Relaxed structures: Fm-3m TaN(100) on I-42d SiO2(001)

5 cells of TaN(100) on 2 of SiO2(001), with [031] along [110]; the film is strained by −0.4% and −0.4% in the plane and +0.5% along its normal. The learned potential PET-MAD placed the film on the substrate, for up to three pairs of terminations. DFT then relaxed up to 6 Å on each side of the interface, with the rest of the substrate held and the rest of the film rigid, and the same atoms of each slab alone.

The interface (30 N, 40 O, 20 Si and 30 Ta atoms), relaxed in r2SCAN+rVV10:
120
Lattice="4.8856 4.8856 0 -4.8856 4.8856 0 0 0 44.8" pbc="T T F"
O -2.706 3.161 6.906
O 2.179 3.161 6.906
Si -2.2 4.274 7.793
Si 2.685 4.274 7.793
O -0.682 4.529 8.208
O 4.204 4.529 8.208
O -3.099 5.303 8.652
O 1.787 5.303 8.652
Si -4.553 5.085 9.331
Si 0.332 5.085 9.331
O -0.258 1.563 9.947
O -0.257 6.449 9.947
O 0.553 3.999 10.507
O 0.553 8.884 10.507
Si 0.057 2.606 11.14
Si 0.057 7.491 11.14
O -1.257 2.931 12.007
O -1.257 7.817 12.007
O 1.199 1.95 12.071
O 1.199 6.835 12.071
Si -2.443 2.443 12.973
Si 2.443 2.443 12.973
O -2.97 3.664 13.885
O 1.916 3.664 13.885
O -1.916 6.107 13.885
O 2.97 6.107 13.885
Si -2.443 4.886 14.798
Si 2.443 4.886 14.798
O -1.221 4.358 15.71
O 3.664 4.359 15.71
O -3.664 5.413 15.71
O 1.221 5.413 15.71
Si 0 0 16.622
Si 0 4.886 16.622
O -0.527 1.221 17.534
O 0.527 3.664 17.534
O -0.527 6.107 17.534
O 0.527 8.55 17.534
Si 0 2.443 18.447
Si 0 7.329 18.447
O 1.221 6.704 19.275
O -1.19 7.954 19.32
O 1.252 2.062 19.416
O -1.215 2.802 19.464
Si 2.324 7.307 20.273
Si -2.333 7.362 20.285
O -3.158 3.783 20.901
O -1.708 6.023 20.965
O 2.288 3.589 21.422
O 2.485 6.222 21.449
Si -2.531 4.935 21.838
Si 2.317 4.9 22.356
O -3.783 5.818 22.401
O -1.535 4.186 22.874
O 0.992 4.783 23.285
O 3.578 5.027 23.374
Si 0.141 0.804 23.693
Si -0.355 4.169 24.012
O -0.022 2.381 24.34
O -3.974 4.613 24.6
N 0.057 7.169 26.293
N -1.919 3.254 26.365
N 1.172 4.235 26.38
N 3.897 5.289 26.411
N -2.785 6.262 26.433
Ta -3.845 4.32 26.527
Ta -0.837 5.11 26.459
Ta 0.082 2.291 26.611
Ta 3.097 3.293 26.699
Ta 1.966 6.274 26.694
Ta -1.857 3.308 28.647
Ta 0.948 4.246 28.608
Ta 4.097 5.201 28.635
Ta 0.081 7.154 28.611
Ta -2.852 6.142 28.657
N 2.973 3.292 28.844
N 2.088 6.18 28.849
N 0.096 2.29 28.92
N -3.793 4.195 28.982
N -0.91 5.283 29.03
N 1.102 4.325 30.845
N 4.018 5.309 30.847
N 0.116 7.263 30.836
N -1.827 3.35 30.863
N -2.818 6.28 30.874
Ta 0.122 2.396 31.197
Ta 3.058 3.369 31.194
Ta -3.793 4.334 31.185
Ta -0.85 5.331 31.198
Ta 2.068 6.295 31.19
Ta -1.926 3.04 33.178
Ta 1.006 4.018 33.178
Ta 3.937 4.995 33.178
Ta -2.903 5.972 33.178
Ta 0.028 6.949 33.178
N 0.024 2.054 33.406
N 2.956 3.031 33.406
N -3.884 4.008 33.406
N -0.953 4.985 33.406
N 1.979 5.962 33.406
N -1.907 3.084 35.402
N 1.025 4.061 35.402
N 3.956 5.038 35.402
N -2.884 6.015 35.402
N 0.048 6.992 35.402
Ta 0.046 2.106 35.66
Ta 2.977 3.083 35.66
Ta -3.863 4.06 35.66
Ta -0.931 5.037 35.66
Ta 2 6.014 35.66
Ta -1.936 3.042 37.587
Ta 0.995 4.019 37.587
Ta 3.927 4.996 37.587
Ta -2.913 5.973 37.587
Ta 0.018 6.95 37.587
N 0.02 2.067 37.953
N 2.951 3.044 37.953
N -3.889 4.021 37.953
N -0.957 4.998 37.953
N 1.974 5.975 37.953

The strained slab of Fm-3m TaN(100) alone (30 N and 30 Ta atoms), relaxed in r2SCAN+rVV10:
60
Lattice="4.8856 4.8856 0 -4.8856 4.8856 0 0 0 25.6" pbc="T T F"
N -1.797 3.429 6.931
N 1.134 4.407 6.931
N 4.066 5.384 6.931
N -2.774 6.361 6.931
N 0.157 7.338 6.931
Ta 0.159 2.45 7.342
Ta 3.091 3.427 7.342
Ta -3.749 4.404 7.342
Ta -0.818 5.381 7.342
Ta 2.113 6.358 7.342
Ta -1.799 3.413 9.278
Ta 1.132 4.39 9.278
Ta 4.063 5.367 9.278
Ta -2.776 6.344 9.278
Ta 0.155 7.321 9.278
N 0.159 2.442 9.543
N 3.09 3.419 9.543
N -3.75 4.396 9.543
N -0.818 5.373 9.543
N 2.113 6.35 9.543
N -1.76 3.489 11.475
N 1.171 4.466 11.475
N 4.102 5.443 11.475
N -2.738 6.42 11.475
N 0.194 7.397 11.475
Ta 0.199 2.527 11.84
Ta 3.131 3.504 11.84
Ta -3.709 4.481 11.84
Ta -0.778 5.458 11.84
Ta 2.153 6.435 11.84
Ta -1.902 3.208 13.812
Ta 1.03 4.185 13.812
Ta 3.961 5.162 13.812
Ta -2.879 6.139 13.812
Ta 0.053 7.117 13.812
N 0.049 2.222 14.04
N 2.98 3.199 14.04
N -3.86 4.176 14.04
N -0.928 5.153 14.04
N 2.003 6.13 14.04
N -1.882 3.252 16.036
N 1.049 4.229 16.036
N 3.981 5.206 16.036
N -2.859 6.183 16.036
N 0.072 7.16 16.036
Ta 0.07 2.274 16.293
Ta 3.001 3.251 16.293
Ta -3.838 4.228 16.293
Ta -0.907 5.205 16.293
Ta 2.024 6.182 16.293
Ta -1.912 3.209 18.22
Ta 1.02 4.187 18.22
Ta 3.951 5.164 18.22
Ta -2.889 6.141 18.22
Ta 0.042 7.118 18.22
N 0.044 2.235 18.586
N 2.976 3.212 18.586
N -3.864 4.189 18.586
N -0.933 5.166 18.586
N 1.999 6.143 18.586
